Relaxed structures: Fm-3m Co2FeSi(111) on I-42m Ag2BaGeS4(100)

4 cells of Co2FeSi(111) on 1 of Ag2BaGeS4(100), with [1-21] along [010]; the film is strained by +1.3% and −0.4% in the plane and −0.4% along its normal. The learned potential PET-MAD placed the film on the substrate, for up to three pairs of terminations. DFT then relaxed up to 6 Å on each side of the interface, with the rest of the substrate held and the rest of the film rigid, and the same atoms of each slab alone.

The interface (14 Ag, 7 Ba, 32 Co, 16 Fe, 7 Ge, 28 S and 16 Si atoms), relaxed in r2SCAN+rVV10:
120
Lattice="6.8125 0 0 0 8.0011 0 0 0 50.4" pbc="T T F"
S 1.235 2.613 7.278
S 5.571 5.387 7.279
Ge 6.81 4.001 8.469
Ag 3.254 2.575 8.676
Ag 3.553 5.416 8.677
Ba 0.004 7.997 8.71
S 5.453 2.768 9.805
S 1.356 5.232 9.804
S 2.095 1.252 10.78
S 4.718 6.751 10.779
Ag 6.772 1.869 12.004
Ag 0.035 6.132 12.006
Ge 3.406 0.001 12.05
Ba 3.408 4.003 12.094
S 4.7 1.251 13.349
S 2.113 6.75 13.349
S 1.293 2.75 14.169
S 5.519 5.252 14.169
Ba 0 0 15.462
Ag 3.406 2 15.462
Ge 0 4.001 15.462
Ag 3.406 6.001 15.462
S 5.519 2.75 16.755
S 1.293 5.252 16.755
S 2.113 1.251 17.575
S 4.7 6.75 17.575
Ge 3.406 0 18.868
Ag 0 2 18.868
Ba 3.406 4.001 18.868
Ag 0 6.001 18.868
S 4.7 1.251 20.162
S 2.113 6.75 20.162
S 1.293 2.75 20.981
S 5.519 5.252 20.981
Ba 0 0 22.275
Ag 3.406 2 22.275
Ge 0 4.001 22.275
Ag 3.406 6.001 22.275
S 5.519 2.75 23.568
S 1.293 5.252 23.568
S 2.113 1.251 24.387
S 4.7 6.75 24.387
Ge 3.456 0.04 25.65
Ag 6.798 5.504 25.662
Ag 0.106 2.348 25.796
Ba 3.404 4.002 25.753
S 4.679 1.392 26.86
S 2.268 6.706 26.975
S 5.655 5.177 27.817
S 1.358 2.736 28.128
Ba 6.766 7.978 28.517
Ag 3.835 6.672 29.059
Ge 6.727 3.928 29.485
S 4.825 2.606 29.79
Ag 2.693 1.031 29.955
S 2.587 4.991 30.54
Co 4.968 4.862 31.116
Co 5.102 0.914 31.225
Co 1.598 3.035 31.242
Co 1.663 6.946 31.248
Fe 0.405 4.962 31.799
Fe 0.545 0.94 31.948
Fe 3.913 2.888 31.922
Fe 3.969 6.957 31.859
Co 2.798 0.915 32.736
Co 6.191 6.945 32.698
Co 6.192 2.933 32.754
Co 2.751 4.931 32.764
Si 5.071 0.928 33.529
Si 1.642 2.924 33.522
Si 5.059 4.937 33.48
Si 1.637 6.93 33.538
Co 3.919 2.933 34.327
Co 0.515 4.934 34.311
Co 3.924 6.922 34.309
Co 0.525 0.935 34.354
Fe 2.802 0.926 35.107
Fe 6.201 2.938 35.11
Fe 2.793 4.931 35.12
Fe 6.2 6.928 35.095
Co 5.075 0.928 35.92
Co 1.67 2.929 35.923
Co 5.077 4.933 35.915
Co 1.666 6.928 35.924
Si 0.537 0.929 36.721
Si 3.943 2.929 36.721
Si 0.537 4.929 36.721
Si 3.943 6.93 36.721
Co 2.808 0.929 37.524
Co 6.214 2.929 37.524
Co 2.808 4.929 37.524
Co 6.214 6.93 37.524
Fe 5.079 0.929 38.327
Fe 1.673 2.929 38.327
Fe 5.079 4.929 38.327
Fe 1.673 6.93 38.327
Co 0.537 0.929 39.13
Co 3.943 2.929 39.13
Co 0.537 4.929 39.13
Co 3.943 6.93 39.13
Si 2.808 0.929 39.932
Si 6.214 2.929 39.932
Si 2.808 4.929 39.932
Si 6.214 6.93 39.932
Co 5.079 0.929 40.735
Co 1.673 2.929 40.735
Co 5.079 4.929 40.735
Co 1.673 6.93 40.735
Fe 0.537 0.929 41.538
Fe 3.943 2.929 41.538
Fe 0.537 4.929 41.538
Fe 3.943 6.93 41.538
Co 2.808 0.929 42.341
Co 6.214 2.929 42.341
Co 2.808 4.929 42.341
Co 6.214 6.93 42.341
Si 5.079 0.929 43.144
Si 1.673 2.929 43.144
Si 5.079 4.929 43.144
Si 1.673 6.93 43.144

The slab of I-42m Ag2BaGeS4(100) alone (14 Ag, 7 Ba, 7 Ge and 28 S atoms), relaxed in r2SCAN+rVV10:
56
Lattice="6.8125 0 0 0 8.0011 0 0 0 38.4" pbc="T T F"
S 1.235 2.613 7.607
S 5.571 5.387 7.609
Ge 6.81 4.001 8.798
Ag 3.254 2.575 9.006
Ag 3.553 5.416 9.007
Ba 0.004 7.997 9.04
S 5.453 2.768 10.134
S 1.356 5.232 10.134
S 2.095 1.252 11.109
S 4.718 6.751 11.108
Ag 6.772 1.869 12.334
Ag 0.035 6.132 12.336
Ge 3.406 0.001 12.38
Ba 3.408 4.003 12.424
S 4.7 1.251 13.679
S 2.113 6.75 13.679
S 1.293 2.75 14.498
S 5.519 5.252 14.498
Ba 0 0 15.791
Ag 3.406 2 15.791
Ge 0 4.001 15.791
Ag 3.406 6.001 15.791
S 5.519 2.75 17.085
S 1.293 5.252 17.085
S 2.113 1.251 17.904
S 4.7 6.75 17.904
Ge 3.406 0 19.198
Ag 0 2 19.198
Ba 3.406 4.001 19.198
Ag 0 6.001 19.198
S 4.7 1.251 20.491
S 2.113 6.75 20.491
S 1.293 2.75 21.311
S 5.519 5.252 21.311
Ba 0 0 22.604
Ag 3.406 2 22.604
Ge 0 4.001 22.604
Ag 3.406 6.001 22.604
S 5.519 2.75 23.897
S 1.293 5.252 23.897
S 2.113 1.251 24.717
S 4.7 6.75 24.717
Ge 3.406 0 26.018
Ag 0.014 1.684 26.038
Ba 3.408 4.002 25.988
Ag 6.798 6.312 26.038
S 4.71 1.248 27.298
S 2.101 6.752 27.3
S 1.358 2.752 28.273
S 5.447 5.249 28.275
Ag 3.538 2.579 29.428
Ag 3.266 5.419 29.431
Ba 6.812 7.999 29.385
Ge 6.808 3.999 29.592
S 5.572 2.611 30.788
S 1.234 5.384 30.792

The strained slab of Fm-3m Co2FeSi(111) alone (32 Co, 16 Fe and 16 Si atoms), relaxed in r2SCAN+rVV10:
64
Lattice="6.8125 0 0 0 8.0011 0 0 0 25.6" pbc="T T F"
Co 5.053 0.911 6.859
Co 1.647 2.911 6.859
Co 5.053 4.911 6.859
Co 1.647 6.912 6.859
Fe 0.516 0.911 7.626
Fe 3.922 2.911 7.626
Fe 0.516 4.911 7.626
Fe 3.922 6.912 7.626
Co 2.794 0.911 8.372
Co 6.2 2.911 8.372
Co 2.794 4.911 8.372
Co 6.2 6.912 8.372
Si 5.066 0.911 9.171
Si 1.659 2.911 9.171
Si 5.066 4.911 9.171
Si 1.659 6.912 9.171
Co 0.526 0.911 10.014
Co 3.932 2.911 10.014
Co 0.526 4.911 10.014
Co 3.932 6.912 10.014
Fe 2.803 0.911 10.773
Fe 6.21 2.911 10.773
Fe 2.803 4.911 10.773
Fe 6.21 6.912 10.773
Co 5.081 0.911 11.59
Co 1.675 2.911 11.59
Co 5.081 4.911 11.59
Co 1.675 6.912 11.59
Si 0.542 0.911 12.399
Si 3.948 2.911 12.399
Si 0.542 4.911 12.399
Si 3.948 6.912 12.399
Co 2.813 0.911 13.201
Co 6.219 2.911 13.201
Co 2.813 4.911 13.201
Co 6.219 6.912 13.201
Fe 5.084 0.911 14.004
Fe 1.677 2.911 14.004
Fe 5.084 4.911 14.004
Fe 1.677 6.912 14.004
Co 0.542 0.911 14.807
Co 3.948 2.911 14.807
Co 0.542 4.911 14.807
Co 3.948 6.912 14.807
Si 2.813 0.911 15.61
Si 6.219 2.911 15.61
Si 2.813 4.911 15.61
Si 6.219 6.912 15.61
Co 5.084 0.911 16.413
Co 1.677 2.911 16.413
Co 5.084 4.911 16.413
Co 1.677 6.912 16.413
Fe 0.542 0.911 17.216
Fe 3.948 2.911 17.216
Fe 0.542 4.911 17.216
Fe 3.948 6.912 17.216
Co 2.813 0.911 18.018
Co 6.219 2.911 18.018
Co 2.813 4.911 18.018
Co 6.219 6.912 18.018
Si 5.084 0.911 18.821
Si 1.677 2.911 18.821
Si 5.084 4.911 18.821
Si 1.677 6.912 18.821

The interface (14 Ag, 7 Ba, 32 Co, 16 Fe, 7 Ge, 28 S and 16 Si atoms), relaxed in r2SCAN+rVV10:
120
Lattice="6.8125 0 0 0 8.0011 0 0 0 50.4" pbc="T T F"
S 1.235 2.613 7.087
S 5.571 5.387 7.088
Ge 6.81 4.001 8.278
Ag 3.254 2.575 8.486
Ag 3.553 5.416 8.486
Ba 0.004 7.997 8.52
S 5.453 2.768 9.614
S 1.356 5.232 9.614
S 2.095 1.252 10.589
S 4.718 6.751 10.588
Ag 6.772 1.869 11.814
Ag 0.035 6.132 11.816
Ge 3.406 0.001 11.86
Ba 3.408 4.003 11.904
S 4.7 1.251 13.159
S 2.113 6.75 13.159
S 1.293 2.75 13.978
S 5.519 5.252 13.978
Ba 0 0 15.271
Ag 3.406 2 15.271
Ge 0 4.001 15.271
Ag 3.406 6.001 15.271
S 5.519 2.75 16.565
S 1.293 5.252 16.565
S 2.113 1.251 17.384
S 4.7 6.75 17.384
Ge 3.406 0 18.678
Ag 0 2 18.678
Ba 3.406 4.001 18.678
Ag 0 6.001 18.678
S 4.7 1.251 19.971
S 2.113 6.75 19.971
S 1.293 2.75 20.791
S 5.519 5.252 20.791
Ba 0 0 22.084
Ag 3.406 2 22.084
Ge 0 4.001 22.084
Ag 3.406 6.001 22.084
S 5.519 2.75 23.377
S 1.293 5.252 23.377
S 2.113 1.251 24.197
S 4.7 6.75 24.197
Ge 3.428 0.021 25.467
Ba 3.381 3.959 25.492
Ag 6.746 5.516 25.467
Ag 0.001 2.343 25.614
S 2.144 6.66 26.67
S 4.617 1.312 26.824
S 5.486 5.12 27.569
S 1.41 2.799 27.746
Ba 6.784 7.871 28.443
Ag 3.601 6.763 28.746
Ge 0.142 4.194 29.037
Ag 2.963 1.347 29.549
S 5.912 2.436 30.148
S 2.965 4.847 30.216
Fe 0.808 5.177 31.285
Fe 4.128 7.221 31.344
Fe 0.795 1.166 31.447
Fe 4.077 3.154 31.401
Co 6.437 3.175 32.248
Co 6.442 7.159 32.214
Co 3.024 1.164 32.26
Co 3.044 5.165 32.349
Si 5.327 5.175 32.876
Si 1.885 7.152 32.886
Si 5.284 1.113 32.952
Si 1.888 3.155 32.953
Co 0.747 1.152 33.796
Co 4.174 3.152 33.794
Co 0.762 5.144 33.77
Co 4.164 7.136 33.792
Fe 3.038 1.142 34.602
Fe 6.441 3.159 34.6
Fe 3.038 5.148 34.637
Fe 6.444 7.138 34.589
Co 5.319 1.145 35.391
Co 1.91 3.144 35.397
Co 5.319 5.15 35.39
Co 1.901 7.149 35.387
Si 0.778 1.146 36.198
Si 4.185 3.145 36.195
Si 0.775 5.148 36.181
Si 4.184 7.153 36.181
Co 3.054 1.148 37.008
Co 6.46 3.148 37.008
Co 3.054 5.148 37.008
Co 6.46 7.149 37.008
Fe 5.325 1.148 37.811
Fe 1.919 3.148 37.811
Fe 5.325 5.148 37.811
Fe 1.919 7.149 37.811
Co 0.783 1.148 38.614
Co 4.189 3.148 38.614
Co 0.783 5.148 38.614
Co 4.189 7.149 38.614
Si 3.054 1.148 39.416
Si 6.46 3.148 39.416
Si 3.054 5.148 39.416
Si 6.46 7.149 39.416
Co 5.325 1.148 40.219
Co 1.919 3.148 40.219
Co 5.325 5.148 40.219
Co 1.919 7.149 40.219
Fe 0.783 1.148 41.022
Fe 4.189 3.148 41.022
Fe 0.783 5.148 41.022
Fe 4.189 7.149 41.022
Co 3.054 1.148 41.825
Co 6.46 3.148 41.825
Co 3.054 5.148 41.825
Co 6.46 7.149 41.825
Si 5.325 1.148 42.628
Si 1.919 3.148 42.628
Si 5.325 5.148 42.628
Si 1.919 7.149 42.628
Co 0.783 1.148 43.431
Co 4.189 3.148 43.431
Co 0.783 5.148 43.431
Co 4.189 7.149 43.431

The strained slab of Fm-3m Co2FeSi(111) alone (32 Co, 16 Fe and 16 Si atoms), relaxed in r2SCAN+rVV10:
64
Lattice="6.8125 0 0 0 8.0011 0 0 0 25.6" pbc="T T F"
Fe 0.805 1.269 6.881
Fe 4.211 3.269 6.881
Fe 0.805 5.27 6.881
Fe 4.211 7.27 6.881
Co 3.075 1.269 7.685
Co 6.482 3.27 7.685
Co 3.076 5.27 7.685
Co 6.482 7.27 7.685
Si 5.353 1.269 8.207
Si 1.946 3.269 8.207
Si 5.353 5.27 8.207
Si 1.946 7.27 8.207
Co 0.809 1.269 9.198
Co 4.216 3.269 9.198
Co 0.81 5.27 9.198
Co 4.216 7.27 9.198
Fe 3.089 1.269 10.003
Fe 6.495 3.27 10.003
Fe 3.089 5.27 10.003
Fe 6.495 7.27 10.003
Co 5.366 1.269 10.77
Co 1.96 3.269 10.771
Co 5.366 5.27 10.771
Co 1.96 7.27 10.77
Si 0.827 1.269 11.587
Si 4.233 3.27 11.588
Si 0.827 5.27 11.588
Si 4.233 7.27 11.587
Co 3.103 1.269 12.399
Co 6.509 3.269 12.399
Co 3.103 5.27 12.399
Co 6.509 7.27 12.399
Fe 5.373 1.269 13.201
Fe 1.967 3.269 13.201
Fe 5.373 5.27 13.201
Fe 1.967 7.27 13.201
Co 0.832 1.269 14.004
Co 4.238 3.269 14.004
Co 0.832 5.27 14.004
Co 4.238 7.27 14.004
Si 3.103 1.269 14.807
Si 6.509 3.269 14.807
Si 3.103 5.27 14.807
Si 6.509 7.27 14.807
Co 5.373 1.269 15.61
Co 1.967 3.269 15.61
Co 5.373 5.27 15.61
Co 1.967 7.27 15.61
Fe 0.832 1.269 16.413
Fe 4.238 3.269 16.413
Fe 0.832 5.27 16.413
Fe 4.238 7.27 16.413
Co 3.103 1.269 17.216
Co 6.509 3.269 17.216
Co 3.103 5.27 17.216
Co 6.509 7.27 17.216
Si 5.373 1.269 18.018
Si 1.967 3.269 18.018
Si 5.373 5.27 18.018
Si 1.967 7.27 18.018
Co 0.832 1.269 18.821
Co 4.238 3.269 18.821
Co 0.832 5.27 18.821
Co 4.238 7.27 18.821

The interface (14 Ag, 7 Ba, 32 Co, 16 Fe, 7 Ge, 28 S and 16 Si atoms), relaxed in r2SCAN+rVV10:
120
Lattice="6.8125 0 0 0 8.0011 0 0 0 50.4" pbc="T T F"
S 1.235 2.613 6.768
S 5.571 5.387 6.769
Ge 6.81 4.001 7.959
Ag 3.254 2.575 8.166
Ag 3.553 5.416 8.167
Ba 0.004 7.997 8.201
S 5.453 2.768 9.295
S 1.356 5.232 9.294
S 2.095 1.252 10.27
S 4.718 6.751 10.269
Ge 3.406 0.001 11.541
Ag 6.772 1.869 11.495
Ag 0.035 6.132 11.497
Ba 3.408 4.003 11.585
S 4.7 1.251 12.839
S 2.113 6.75 12.839
S 1.293 2.75 13.659
S 5.519 5.252 13.659
Ba 0 0 14.952
Ag 3.406 2 14.952
Ge 0 4.001 14.952
Ag 3.406 6.001 14.952
S 5.519 2.75 16.246
S 1.293 5.252 16.246
S 2.113 1.251 17.065
S 4.7 6.75 17.065
Ge 3.406 0 18.358
Ag 0 2 18.358
Ba 3.406 4.001 18.358
Ag 0 6.001 18.358
S 4.7 1.251 19.652
S 2.113 6.75 19.652
S 1.293 2.75 20.471
S 5.519 5.252 20.471
Ba 0 0 21.765
Ag 3.406 2 21.765
Ge 0 4.001 21.765
Ag 3.406 6.001 21.765
S 5.519 2.75 23.058
S 1.293 5.252 23.058
S 2.113 1.251 23.878
S 4.7 6.75 23.878
Ag 6.766 1.545 25.134
Ag 0.061 6.483 25.112
Ge 3.413 0.003 25.193
Ba 3.415 3.996 25.178
S 4.688 1.265 26.486
S 2.143 6.722 26.47
S 1.415 2.593 27.395
S 5.458 5.395 27.37
Ge 0.029 3.999 28.378
Ba 0.05 7.979 28.554
S 1.608 5.282 29.447
S 5.327 2.681 29.487
Ag 2.714 2.211 29.721
Ag 4.28 5.662 29.688
Si 1.579 1.121 31.625
Si 5.117 3.183 31.621
Si 1.566 5.133 31.631
Si 5.047 7.158 31.588
Co 3.897 1.162 32.268
Co 3.905 5.152 32.297
Co 0.516 3.155 32.419
Co 0.483 7.165 32.352
Fe 6.16 1.157 32.917
Fe 2.795 3.167 32.889
Fe 6.182 5.156 32.927
Fe 2.763 7.157 32.907
Co 1.643 1.16 33.908
Co 5.054 3.152 33.919
Co 1.651 5.157 33.921
Co 5.04 7.152 33.897
Si 3.911 1.151 34.63
Si 3.922 5.156 34.648
Si 0.517 3.15 34.685
Si 0.508 7.156 34.658
Co 6.185 1.146 35.447
Co 2.79 3.15 35.446
Co 2.785 7.153 35.448
Co 6.189 5.154 35.452
Fe 1.656 1.149 36.264
Fe 5.059 3.149 36.267
Fe 1.658 5.152 36.266
Fe 5.058 7.152 36.262
Co 3.935 1.15 37.06
Co 0.528 3.151 37.06
Co 3.935 5.151 37.06
Co 0.528 7.151 37.06
Si 6.206 1.15 37.863
Si 2.799 3.151 37.863
Si 6.206 5.151 37.863
Si 2.799 7.151 37.863
Co 1.664 1.15 38.666
Co 5.07 3.151 38.666
Co 1.664 5.151 38.666
Co 5.07 7.151 38.666
Fe 3.935 1.15 39.469
Fe 0.528 3.151 39.469
Fe 3.935 5.151 39.469
Fe 0.528 7.151 39.469
Co 6.206 1.15 40.272
Co 2.799 3.151 40.272
Co 6.206 5.151 40.272
Co 2.799 7.151 40.272
Si 1.664 1.15 41.074
Si 5.07 3.151 41.074
Si 1.664 5.151 41.074
Si 5.07 7.151 41.074
Co 3.935 1.15 41.877
Co 0.528 3.151 41.877
Co 3.935 5.151 41.877
Co 0.528 7.151 41.877
Fe 6.206 1.15 42.68
Fe 2.799 3.151 42.68
Fe 6.206 5.151 42.68
Fe 2.799 7.151 42.68
Co 1.664 1.15 43.483
Co 5.07 3.151 43.483
Co 1.664 5.151 43.483
Co 5.07 7.151 43.483

The strained slab of Fm-3m Co2FeSi(111) alone (32 Co, 16 Fe and 16 Si atoms), relaxed in r2SCAN+rVV10:
64
Lattice="6.8125 0 0 0 8.0011 0 0 0 25.6" pbc="T T F"
Si 1.715 1.152 6.944
Si 5.121 3.152 6.944
Si 1.715 5.153 6.944
Si 5.121 7.153 6.944
Co 3.99 1.152 7.639
Co 0.583 3.152 7.639
Co 3.99 5.153 7.639
Co 0.583 7.153 7.639
Fe 6.263 1.152 8.217
Fe 2.857 3.152 8.217
Fe 6.263 5.153 8.217
Fe 2.857 7.153 8.217
Co 1.724 1.152 9.245
Co 5.13 3.152 9.245
Co 1.724 5.153 9.245
Co 5.13 7.153 9.245
Si 3.998 1.152 9.958
Si 0.592 3.152 9.958
Si 3.998 5.152 9.958
Si 0.592 7.153 9.958
Co 6.268 1.152 10.788
Co 2.862 3.152 10.788
Co 6.268 5.152 10.788
Co 2.862 7.153 10.788
Fe 1.731 1.151 11.595
Fe 5.137 3.152 11.595
Fe 1.731 5.152 11.595
Fe 5.137 7.152 11.595
Co 4.009 1.152 12.399
Co 0.603 3.152 12.399
Co 4.009 5.152 12.399
Co 0.603 7.153 12.399
Si 6.28 1.152 13.201
Si 2.874 3.152 13.201
Si 6.28 5.152 13.201
Si 2.874 7.153 13.201
Co 1.739 1.152 14.004
Co 5.145 3.152 14.004
Co 1.739 5.152 14.004
Co 5.145 7.153 14.004
Fe 4.009 1.152 14.807
Fe 0.603 3.152 14.807
Fe 4.009 5.152 14.807
Fe 0.603 7.153 14.807
Co 6.28 1.152 15.61
Co 2.874 3.152 15.61
Co 6.28 5.152 15.61
Co 2.874 7.153 15.61
Si 1.739 1.152 16.413
Si 5.145 3.152 16.413
Si 1.739 5.152 16.413
Si 5.145 7.153 16.413
Co 4.009 1.152 17.216
Co 0.603 3.152 17.216
Co 4.009 5.152 17.216
Co 0.603 7.153 17.216
Fe 6.28 1.152 18.018
Fe 2.874 3.152 18.018
Fe 6.28 5.152 18.018
Fe 2.874 7.153 18.018
Co 1.739 1.152 18.821
Co 5.145 3.152 18.821
Co 1.739 5.152 18.821
Co 5.145 7.153 18.821
